Relaxed structures from a DFT study of rutile TiO2; (100) film clamped to the lattice of MoO2

They can include metastable forms, forms that only their symmetry keeps from distorting, and reference structures, such as a clean host or a free molecule. Many lattices were held, and may come from another functional. Learned potentials proposed many of the starting structures, and made any amorphous part.

A crystal, started in the rutile structure (TiO2), relaxed in PBEsol while clamped as a (100) film:
{"group": "C2", "cell": {"a": 9.159, "b": 11.093, "c": 6.663, "beta": 133.35}, "sites": [["O", "4c", 0.0517, 0.7388, 0.8148], ["O", "4c", 0.0526, 0.9918, 0.8142], ["O", "4c", 0.055, 0.4888, 0.8185], ["O", "4c", 0.0559, 0.241, 0.8179], ["O", "4c", 0.2366, 0.8634, 0.6846], ["O", "4c", 0.2373, 0.1165, 0.6854], ["O", "4c", 0.2377, 0.614, 0.682], ["O", "4c", 0.2393, 0.3663, 0.684], ["Ti", "4c", 0.2306, 0.24, 0.4827], ["Ti", "4c", 0.2334, 0.8649, 0.9978], ["Ti", "4c", 0.2362, 0.49, 0.4701], ["Ti", "4c", 0.2472, 0.6149, 0.9793]]}

A crystal, started in the rutile structure (TiO2), relaxed in r2SCAN+rVV10 while clamped as a (100) film:
{"group": "C2", "cell": {"a": 9.102, "b": 11.122, "c": 6.648, "beta": 133.17}, "sites": [["O", "4c", 0.0515, 0.7392, 0.8169], ["O", "4c", 0.0522, 0.9913, 0.8166], ["O", "4c", 0.0541, 0.489, 0.8197], ["O", "4c", 0.055, 0.2407, 0.8195], ["O", "4c", 0.2343, 0.8638, 0.6826], ["O", "4c", 0.2348, 0.116, 0.6832], ["O", "4c", 0.2351, 0.6143, 0.6803], ["O", "4c", 0.2363, 0.366, 0.6819], ["Ti", "4c", 0.2343, 0.24, 0.4864], ["Ti", "4c", 0.2367, 0.865, 0.998], ["Ti", "4c", 0.2402, 0.49, 0.4769], ["Ti", "4c", 0.247, 0.615, 0.9824]]}

A crystal, started in the rutile structure (TiO2), relaxed in LDA while clamped as a (100) film:
{"group": "C2", "cell": {"a": 8.995, "b": 11.032, "c": 6.588, "beta": 133.05}, "sites": [["O", "4c", 0.0508, 0.8831, 0.3166], ["O", "4c", 0.0512, 0.6317, 0.3161], ["O", "4c", 0.0528, 0.1333, 0.319], ["O", "4c", 0.0532, 0.382, 0.3184], ["O", "4c", 0.2337, 0.7583, 0.1827], ["O", "4c", 0.2344, 0.5068, 0.1836], ["O", "4c", 0.2345, 0.0081, 0.1814], ["O", "4c", 0.2355, 0.2568, 0.1826], ["Ti", "4c", 0.2417, 0.3825, 0.9926], ["Ti", "4c", 0.2423, 0.7576, 0.4989], ["Ti", "4c", 0.2443, 0.1326, 0.9864], ["Ti", "4c", 0.2487, 0.0076, 0.4907]]}
